Relaxed structures: KNaTiF6

In KNaTiF6, every K atom was replaced by Rb or Tl. Each began in the structure of KNaTiF6, and the atoms and the lattice relaxed within its symmetry.

TlNaTiF6 (F-43m), held on the lattice of KNaTiF6, relaxed in PBE (VASP):
{"group": "F-43m", "cell": {"a": 8.402}, "sites": [["F", "24g", 0.0248, 0.25, 0.25], ["Na", "4d", 0.25, 0.25, 0.75], ["Ti", "4c", 0.25, 0.25, 0.25], ["Tl", "4b", 0, 0, 0.5]]}
